Relaxed structures from a DFT study of the reaction F* + H* → HF(g) (recombinative desorption) at neighbouring atoms of two dimers in one row (Si-F and Si-H) on otherwise clean Si(001)-2×1

They can include metastable forms and reference structures, such as a clean host or a free molecule. Learned potentials proposed many of the starting structures, and made any amorphous part.

A slab (FH33Si112), relaxed in r2SCAN+rVV10 with the first 64 atoms held:
146
Lattice="15.3748 0 0 0 15.3748 0 0 0 22.5" pbc="T T F"
H 1.922 0.789 6
H 5.766 0.789 6
H 9.609 0.789 6
H 13.453 0.789 6
H 1.922 3.055 6
H 5.766 3.055 6
H 9.609 3.055 6
H 13.453 3.055 6
H 1.922 4.633 6
H 5.766 4.633 6
H 9.609 4.633 6
H 13.453 4.633 6
H 1.922 6.899 6
H 5.766 6.899 6
H 9.609 6.899 6
H 13.453 6.899 6
H 1.922 8.476 6
H 5.766 8.476 6
H 9.609 8.476 6
H 13.453 8.476 6
H 1.922 10.742 6
H 5.766 10.742 6
H 9.609 10.742 6
H 13.453 10.742 6
H 1.922 12.32 6
H 5.766 12.32 6
H 9.609 12.32 6
H 13.453 12.32 6
H 1.922 14.586 6
H 5.766 14.586 6
H 9.609 14.586 6
H 13.453 14.586 6
Si 1.922 1.922 6.968
Si 5.766 1.922 6.968
Si 9.609 1.922 6.968
Si 13.453 1.922 6.968
Si 1.922 5.766 6.968
Si 5.766 5.766 6.968
Si 9.609 5.766 6.968
Si 13.453 5.766 6.968
Si 1.922 9.609 6.968
Si 5.766 9.609 6.968
Si 9.609 9.609 6.968
Si 13.453 9.609 6.968
Si 1.922 13.453 6.968
Si 5.766 13.453 6.968
Si 9.609 13.453 6.968
Si 13.453 13.453 6.968
Si 0 1.922 8.327
Si 3.844 1.922 8.327
Si 7.687 1.922 8.327
Si 11.531 1.922 8.327
Si 0 5.766 8.327
Si 3.844 5.766 8.327
Si 7.687 5.766 8.327
Si 11.531 5.766 8.327
Si 0 9.609 8.327
Si 3.844 9.609 8.327
Si 7.687 9.609 8.327
Si 11.531 9.609 8.327
Si 0 13.453 8.327
Si 3.844 13.453 8.327
Si 7.687 13.453 8.327
Si 11.531 13.453 8.327
Si 3.864 0 9.689
Si 7.627 -0.001 9.686
Si 11.544 0.002 9.688
Si 15.312 0.001 9.681
Si 3.898 3.84 9.673
Si 7.664 3.845 9.681
Si 11.587 3.846 9.684
Si 15.358 3.842 9.679
Si 3.862 7.688 9.682
Si 7.629 7.69 9.682
Si 11.553 7.689 9.682
Si 15.315 7.689 9.678
Si 3.907 11.534 9.676
Si 7.681 11.523 9.701
Si 11.586 11.525 9.694
Si 15.363 11.534 9.682
Si 1.891 -0.001 10.94
Si 1.949 3.842 10.938
Si 9.628 3.835 10.945
Si 1.894 7.689 10.938
Si 9.588 7.7 10.94
Si 1.957 11.537 10.938
Si 9.646 11.506 10.99
Si 9.579 15.357 10.952
Si 13.426 0.003 11.137
Si 5.779 3.83 11.123
Si 13.483 3.839 11.131
Si 5.739 7.695 11.135
Si 13.432 7.696 11.135
Si 5.785 11.545 11.134
Si 13.488 11.546 11.133
Si 5.741 15.368 11.149
Si 9.618 5.779 12.248
Si 1.916 1.922 12.266
Si 9.605 1.916 12.277
Si 1.92 5.766 12.261
Si 1.927 9.612 12.261
Si 9.605 9.559 12.342
Si 9.589 13.445 12.287
Si 1.926 13.455 12.272
Si 5.76 1.922 12.55
Si 13.452 1.924 12.548
Si 5.727 5.753 12.511
Si 13.476 5.764 12.523
Si 5.746 9.625 12.533
Si 13.482 9.626 12.533
Si 13.452 13.463 12.547
Si 5.785 13.452 12.567
Si 7.753 5.78 13.735
Si 0.103 1.819 13.804
Si 7.781 1.796 13.817
Si 3.731 2.029 13.8
Si 11.425 2.032 13.801
Si 3.727 5.655 13.801
Si 11.449 5.675 13.755
Si 0.11 5.876 13.799
Si 0.12 9.511 13.796
Si 3.734 9.727 13.8
Si 7.752 9.662 13.796
Si 11.497 9.775 13.833
Si 3.747 13.349 13.804
Si 11.424 13.375 13.795
Si 7.819 13.488 13.813
Si 0.104 13.568 13.802
Si 10.523 0.009 14.533
Si 0.991 3.846 14.536
Si 8.711 3.805 14.525
Si 2.856 7.693 14.529
Si 0.994 11.543 14.537
Si 2.853 15.373 14.538
Si 10.751 7.735 14.554
Si 8.397 7.708 14.916
Si 8.441 11.556 15.021
Si 10.93 3.869 15.237
Si 10.872 11.573 15.233
Si 8.303 15.344 15.233
Si 0.628 0.004 15.262
Si 3.214 3.842 15.264
Si 0.632 7.693 15.255
Si 3.215 11.538 15.263
H 7.821 11.536 16.378
F 7.998 7.64 16.471

A slab (FH33Si112), relaxed in r2SCAN+rVV10 with the first 64 atoms held:
146
Lattice="15.3748 0 0 0 15.3748 0 0 0 22.5" pbc="T T F"
H 1.922 0.789 6
H 5.766 0.789 6
H 9.609 0.789 6
H 13.453 0.789 6
H 1.922 3.055 6
H 5.766 3.055 6
H 9.609 3.055 6
H 13.453 3.055 6
H 1.922 4.633 6
H 5.766 4.633 6
H 9.609 4.633 6
H 13.453 4.633 6
H 1.922 6.899 6
H 5.766 6.899 6
H 9.609 6.899 6
H 13.453 6.899 6
H 1.922 8.476 6
H 5.766 8.476 6
H 9.609 8.476 6
H 13.453 8.476 6
H 1.922 10.742 6
H 5.766 10.742 6
H 9.609 10.742 6
H 13.453 10.742 6
H 1.922 12.32 6
H 5.766 12.32 6
H 9.609 12.32 6
H 13.453 12.32 6
H 1.922 14.586 6
H 5.766 14.586 6
H 9.609 14.586 6
H 13.453 14.586 6
Si 1.922 1.922 6.968
Si 5.766 1.922 6.968
Si 9.609 1.922 6.968
Si 13.453 1.922 6.968
Si 1.922 5.766 6.968
Si 5.766 5.766 6.968
Si 9.609 5.766 6.968
Si 13.453 5.766 6.968
Si 1.922 9.609 6.968
Si 5.766 9.609 6.968
Si 9.609 9.609 6.968
Si 13.453 9.609 6.968
Si 1.922 13.453 6.968
Si 5.766 13.453 6.968
Si 9.609 13.453 6.968
Si 13.453 13.453 6.968
Si 0 1.922 8.327
Si 3.844 1.922 8.327
Si 7.687 1.922 8.327
Si 11.531 1.922 8.327
Si 0 5.766 8.327
Si 3.844 5.766 8.327
Si 7.687 5.766 8.327
Si 11.531 5.766 8.327
Si 0 9.609 8.327
Si 3.844 9.609 8.327
Si 7.687 9.609 8.327
Si 11.531 9.609 8.327
Si 0 13.453 8.327
Si 3.844 13.453 8.327
Si 7.687 13.453 8.327
Si 11.531 13.453 8.327
Si 3.865 0 9.686
Si 7.628 -0.001 9.686
Si 11.544 0.001 9.687
Si 15.316 0.002 9.677
Si 3.901 3.84 9.676
Si 7.669 3.843 9.684
Si 11.585 3.845 9.688
Si 15.354 3.843 9.686
Si 3.865 7.687 9.683
Si 7.641 7.69 9.689
Si 11.556 7.689 9.683
Si 15.319 7.686 9.678
Si 3.903 11.533 9.677
Si 7.666 11.53 9.684
Si 11.581 11.528 9.688
Si 15.357 11.531 9.684
Si 1.893 0.001 10.938
Si 1.95 3.843 10.939
Si 1.896 7.686 10.939
Si 1.952 11.532 10.939
Si 9.581 -0.001 10.955
Si 9.63 3.852 10.956
Si 9.601 7.703 10.955
Si 9.626 11.523 10.956
Si 13.43 0.008 11.13
Si 5.785 3.831 11.128
Si 13.477 3.844 11.144
Si 5.745 7.688 11.136
Si 13.437 7.68 11.135
Si 5.783 11.538 11.133
Si 13.477 11.53 11.134
Si 5.741 15.371 11.146
Si 1.921 1.922 12.266
Si 9.605 1.926 12.283
Si 1.924 5.764 12.267
Si 9.642 5.785 12.271
Si 1.928 9.609 12.264
Si 9.61 9.611 12.298
Si 9.572 13.445 12.269
Si 1.924 13.454 12.266
Si 5.746 5.751 12.523
Si 5.753 9.615 12.533
Si 13.477 9.606 12.534
Si 13.475 13.461 12.526
Si 5.764 1.921 12.554
Si 13.454 1.92 12.551
Si 13.455 5.764 12.552
Si 5.772 13.453 12.556
Si 7.778 5.782 13.749
Si 0.107 1.813 13.803
Si 7.785 1.802 13.824
Si 3.734 2.028 13.802
Si 11.429 2.028 13.812
Si 3.737 5.653 13.803
Si 11.428 5.695 13.802
Si 0.109 5.872 13.799
Si 0.117 9.497 13.799
Si 7.777 9.617 13.775
Si 11.458 9.604 13.782
Si 3.739 9.719 13.8
Si 3.74 13.346 13.8
Si 11.441 13.427 13.752
Si 7.803 13.508 13.805
Si 0.112 13.564 13.803
Si 10.496 0.027 14.543
Si 0.99 3.843 14.537
Si 8.726 3.803 14.538
Si 2.86 7.687 14.534
Si 0.991 11.53 14.533
Si 2.852 15.373 14.537
Si 10.825 7.664 14.915
Si 10.764 11.527 14.931
Si 8.438 7.691 14.96
Si 8.365 11.547 14.988
Si 10.94 3.857 15.241
Si 8.282 15.345 15.25
Si 0.628 0.001 15.266
Si 3.214 3.84 15.265
Si 0.637 7.684 15.26
Si 3.213 11.533 15.258
H 7.866 11.532 16.393
F 7.843 7.668 16.456

A slab (H32Si112), relaxed in r2SCAN+rVV10 with the first 64 atoms held:
144
Lattice="15.3748 0 0 0 15.3748 0 0 0 22.5" pbc="T T F"
H 1.922 0.789 6
H 5.766 0.789 6
H 9.609 0.789 6
H 13.453 0.789 6
H 1.922 3.055 6
H 5.766 3.055 6
H 9.609 3.055 6
H 13.453 3.055 6
H 1.922 4.633 6
H 5.766 4.633 6
H 9.609 4.633 6
H 13.453 4.633 6
H 1.922 6.899 6
H 5.766 6.899 6
H 9.609 6.899 6
H 13.453 6.899 6
H 1.922 8.476 6
H 5.766 8.476 6
H 9.609 8.476 6
H 13.453 8.476 6
H 1.922 10.742 6
H 5.766 10.742 6
H 9.609 10.742 6
H 13.453 10.742 6
H 1.922 12.32 6
H 5.766 12.32 6
H 9.609 12.32 6
H 13.453 12.32 6
H 1.922 14.586 6
H 5.766 14.586 6
H 9.609 14.586 6
H 13.453 14.586 6
Si 1.922 1.922 6.968
Si 5.766 1.922 6.968
Si 9.609 1.922 6.968
Si 13.453 1.922 6.968
Si 1.922 5.766 6.968
Si 5.766 5.766 6.968
Si 9.609 5.766 6.968
Si 13.453 5.766 6.968
Si 1.922 9.609 6.968
Si 5.766 9.609 6.968
Si 9.609 9.609 6.968
Si 13.453 9.609 6.968
Si 1.922 13.453 6.968
Si 5.766 13.453 6.968
Si 9.609 13.453 6.968
Si 13.453 13.453 6.968
Si 0 1.922 8.327
Si 3.844 1.922 8.327
Si 7.687 1.922 8.327
Si 11.531 1.922 8.327
Si 0 5.766 8.327
Si 3.844 5.766 8.327
Si 7.687 5.766 8.327
Si 11.531 5.766 8.327
Si 0 9.609 8.327
Si 3.844 9.609 8.327
Si 7.687 9.609 8.327
Si 11.531 9.609 8.327
Si 0 13.453 8.327
Si 3.844 13.453 8.327
Si 7.687 13.453 8.327
Si 11.531 13.453 8.327
Si 3.871 -0.001 9.69
Si 7.631 -0.001 9.685
Si 11.55 0.003 9.682
Si 15.32 0.002 9.677
Si 3.899 3.842 9.676
Si 7.668 3.84 9.681
Si 11.588 3.844 9.685
Si 15.348 3.844 9.69
Si 3.869 7.689 9.688
Si 7.648 7.691 9.69
Si 11.567 7.686 9.678
Si 15.32 7.686 9.679
Si 3.899 11.532 9.68
Si 7.652 11.532 9.678
Si 11.571 11.527 9.69
Si 15.349 11.529 9.689
Si 1.897 0.001 10.939
Si 9.589 0.004 10.945
Si 1.947 3.844 10.938
Si 9.63 3.84 10.945
Si 1.897 7.686 10.94
Si 9.614 7.69 10.947
Si 1.946 11.531 10.942
Si 9.605 11.529 10.947
Si 13.433 0.011 11.127
Si 5.785 3.833 11.127
Si 5.756 7.696 11.143
Si 13.441 7.679 11.139
Si 5.778 11.539 11.139
Si 13.463 11.522 11.143
Si 13.47 3.852 11.155
Si 5.749 15.367 11.154
Si 1.923 1.923 12.264
Si 9.609 1.922 12.287
Si 1.92 5.764 12.267
Si 9.67 5.764 12.259
Si 1.921 9.608 12.267
Si 9.61 9.609 12.288
Si 1.925 13.455 12.267
Si 9.549 13.455 12.26
Si 5.742 5.757 12.52
Si 13.477 13.461 12.521
Si 5.765 1.925 12.553
Si 13.454 1.919 12.553
Si 13.436 5.772 12.572
Si 5.765 9.619 12.551
Si 13.454 9.598 12.552
Si 5.784 13.447 12.571
Si 7.777 5.76 13.746
Si 11.441 13.459 13.747
Si 0.11 1.816 13.802
Si 7.785 1.81 13.823
Si 3.735 2.032 13.803
Si 11.433 2.034 13.823
Si 3.734 5.652 13.802
Si 11.403 5.765 13.83
Si 0.104 5.875 13.802
Si 0.107 9.492 13.805
Si 11.436 9.494 13.821
Si 3.737 9.722 13.802
Si 7.783 9.723 13.82
Si 3.742 13.346 13.801
Si 7.815 13.455 13.83
Si 0.11 13.563 13.802
Si 2.858 -0.001 14.537
Si 10.456 0.042 14.535
Si 0.993 3.847 14.535
Si 8.761 3.802 14.536
Si 2.86 7.689 14.533
Si 8.746 7.726 14.533
Si 0.98 11.527 14.535
Si 10.475 11.493 14.534
Si 10.964 3.881 15.236
Si 10.949 7.649 15.227
Si 8.27 11.569 15.224
Si 8.253 15.338 15.237
Si 0.632 0.003 15.259
Si 3.217 3.842 15.27
Si 0.639 7.682 15.265
Si 3.202 11.535 15.256
